Relaxed structures from a DFT study of a free-standing (100) film of 8 cation layers cut from tetragonal (P42/nmc) Hf0.5Zr0.5O2; indexed on a 3.6 × 3.6 × 5.2 Å cell, Hf and Zr in alternate planes, with 1 H2O taken up on each face per 37 Å² cell

They can include metastable forms, forms that only their symmetry keeps from distorting, and reference structures, such as a clean host or a free molecule. Many lattices were held, and may come from another functional. Learned potentials proposed many of the starting structures, and made any amorphous part.

A film (4 H, 8 Hf, 34 O and 8 Zr atoms), relaxed in r2SCAN+rVV10:
54
Lattice="5.1805 0 0 0 7.1601 0 0 0 31.1" pbc="T T F"
H 3.469 0.219 7.002
O 2.992 6.764 7.563
H 4.052 5.361 8.36
O 1.075 1.857 9.131
O 4.073 4.753 9.121
Hf 2.263 0.206 9.339
O 3.565 1.858 9.288
O 1.436 5.431 9.458
Zr 2.309 3.549 9.56
Hf 4.884 1.793 10.805
O 3.59 6.99 10.866
Zr 5.115 5.399 11.012
O 0.964 0.163 11.123
O 0.92 3.464 11.129
O 3.536 3.593 11.185
O 1.462 5.367 12.711
O 4.2 1.6 12.753
Zr 2.577 0.021 12.868
O 4.064 5.444 12.896
Hf 2.519 3.637 12.971
O 1.65 1.832 13.12
Zr 0.022 1.79 14.6
O 3.693 3.515 14.593
Hf 5.141 5.38 14.641
O 1.091 7.076 14.577
O 3.696 0.048 14.698
O 1.094 3.684 14.718
Hf 2.613 0.027 16.402
O 1.519 1.716 16.367
O 4.111 5.259 16.407
O 4.116 1.908 16.483
Zr 2.591 3.581 16.506
O 1.534 5.478 16.537
O 0.974 3.552 17.917
O 3.734 7.143 18.103
Hf 0 1.81 18.24
Zr 0.047 5.367 18.206
O 1.113 0.057 18.363
O 3.69 3.634 18.405
Zr 2.578 0.025 19.893
O 1.637 2.001 19.91
O 1.611 5.195 19.858
O 4.184 1.549 20.147
O 4.17 5.706 20.223
Hf 2.892 3.607 20.296
O 1.357 7.15 21.583
Zr 0.386 1.944 21.747
O 4.325 3.619 21.669
Hf 0.399 5.273 21.713
O 1.627 3.642 21.991
O 4.733 1.27 23.348
O 4.913 5.769 23.515
H 4.751 0.353 23.69
H 4.41 5.196 24.098

A film (4 H, 8 Hf, 34 O and 8 Zr atoms), relaxed in r2SCAN+rVV10:
54
Lattice="5.1805 0 0 0 7.1601 0 0 0 31.2" pbc="T T F"
H 3.466 0.219 7.008
O 2.988 6.763 7.568
H 4.052 5.358 8.368
O 1.072 1.855 9.14
O 4.071 4.752 9.131
Hf 2.261 0.203 9.345
O 3.563 1.856 9.294
O 1.434 5.429 9.465
Zr 2.306 3.546 9.568
Hf 4.881 1.791 10.812
O 3.586 6.99 10.875
Zr 5.112 5.397 11.02
O 0.96 0.159 11.129
O 0.916 3.463 11.136
O 3.532 3.588 11.192
O 1.462 5.366 12.722
O 4.198 1.599 12.763
Zr 2.574 0.017 12.876
O 4.065 5.44 12.901
Hf 2.517 3.636 12.979
O 1.65 1.829 13.126
Zr 0.018 1.787 14.606
O 3.684 3.52 14.605
O 1.083 7.077 14.588
O 3.688 0.038 14.704
O 1.085 3.678 14.725
Hf 5.136 5.377 14.653
Hf 2.609 0.025 16.409
O 1.517 1.715 16.384
O 4.109 5.258 16.425
O 4.118 1.902 16.484
Zr 2.586 3.576 16.517
O 1.534 5.474 16.54
O 0.965 3.556 17.929
O 3.724 7.153 18.114
Zr 0.041 5.364 18.219
Hf 5.172 1.806 18.251
O 1.104 0.051 18.374
O 3.681 3.602 18.414
Zr 2.57 0.022 19.902
O 1.638 2.011 19.905
O 1.603 5.206 19.882
O 4.191 1.515 20.181
O 4.155 5.67 20.205
Hf 2.884 3.623 20.306
O 1.341 0.019 21.589
O 4.315 3.585 21.681
Hf 0.357 5.275 21.731
Zr 0.41 1.946 21.752
O 1.614 3.621 21.999
O 4.715 5.905 23.353
O 4.937 1.449 23.565
H 4.753 6.803 23.726
H 4.478 2.014 24.192

A film (4 H, 8 Hf, 34 O and 8 Zr atoms), relaxed in r2SCAN+rVV10:
54
Lattice="5.1805 0 0 0 7.1601 0 0 0 31.1" pbc="T T F"
H 3.369 6.971 7.013
H 3.033 2.127 7.414
O 2.864 0.387 7.59
O 3.042 3.043 7.76
O 0.968 5.42 9.112
Zr 2.197 3.711 9.356
O 3.435 5.4 9.441
Hf 2.181 7.065 9.389
O 1.201 1.769 9.503
Zr 4.872 5.381 10.808
O 3.588 0.345 10.878
O 3.58 3.309 10.945
Hf 0.008 1.803 11.211
O 0.945 3.744 11.19
O 0.961 7.008 11.238
O 4.092 5.405 12.725
O 1.465 1.83 12.751
Hf 2.582 3.582 12.86
Zr 2.533 7.149 12.889
O 4.038 1.782 12.973
O 1.616 5.334 13.144
O 1.023 0.059 14.566
O 3.628 3.678 14.629
Hf 5.177 5.364 14.579
Zr 5.153 1.805 14.689
O 1.039 3.526 14.716
O 3.636 7.08 14.676
O 1.52 5.435 16.394
O 4.149 5.353 16.437
O 1.576 1.691 16.484
O 4.116 1.84 16.47
Zr 2.576 3.614 16.502
Hf 2.654 7.107 16.467
O 0.922 3.559 17.986
Hf 0.12 1.708 18.133
Zr 5.175 5.339 18.219
O 3.717 7.131 18.222
O 3.542 3.767 18.337
O 1.143 7.107 18.37
O 4.271 1.805 19.914
O 1.689 1.883 19.946
O 1.673 5.205 20.019
Zr 2.671 7.109 20.095
O 4.216 5.518 20.217
Hf 2.91 3.56 20.303
Zr 0.299 1.812 21.537
O 1.161 7.097 21.648
O 4.22 3.508 21.832
Hf 0.35 5.148 21.759
O 3.708 0.602 21.961
O 1.533 3.484 21.964
H 3.737 7.157 22.726
O 4.802 5.769 23.532
H 4.319 5.152 24.087

A film (4 H, 8 Hf, 34 O and 8 Zr atoms), relaxed in r2SCAN+rVV10:
54
Lattice="5.1805 0 0 0 7.1601 0 0 0 31.5" pbc="T T F"
H 3.595 0.096 7.021
H 3.294 4.942 7.513
O 3.131 6.693 7.643
O 3.319 4.033 7.876
O 1.277 1.626 9.201
Hf 2.533 0.006 9.467
O 3.76 1.692 9.515
Zr 2.509 3.33 9.476
O 1.551 5.307 9.655
O 4.026 6.719 10.847
Hf 0.004 1.642 10.896
O 3.925 3.735 11.11
O 1.278 3.229 11.3
Zr 0.334 5.259 11.322
O 1.391 0.151 11.393
O 4.268 1.552 12.738
O 1.852 5.206 12.713
Hf 2.896 3.49 12.959
Zr 2.822 7.071 13.016
O 4.354 5.507 13.155
O 1.85 1.813 13.445
O 4.14 3.404 14.599
O 1.455 6.841 14.634
Zr 0.239 1.778 14.689
O 4.026 0.155 14.984
O 1.453 3.792 14.982
Hf 0.039 5.309 15.014
Hf 2.604 0.049 16.483
O 1.194 1.568 16.512
O 3.798 5.203 16.513
Zr 2.406 3.579 16.807
O 3.684 1.953 16.901
O 1.188 5.677 16.862
O 0.794 3.546 18.051
O 3.466 7.008 18.344
Hf 4.926 1.872 18.542
Zr 5.002 5.448 18.478
O 0.788 0.154 18.783
O 3.556 3.807 18.76
O 1.246 5.208 20.105
Zr 2.305 0.1 20.175
O 1.362 2.131 20.198
O 3.896 1.623 20.388
Hf 2.635 3.719 20.602
O 3.79 5.8 20.656
O 1.086 0.051 21.842
Zr 0.132 2.03 22.021
O 4.06 3.666 21.984
Hf 0.105 5.353 22.032
O 1.363 3.734 22.296
O 4.507 1.327 23.625
O 4.69 5.825 23.858
H 4.531 0.419 23.989
H 4.224 5.263 24.479
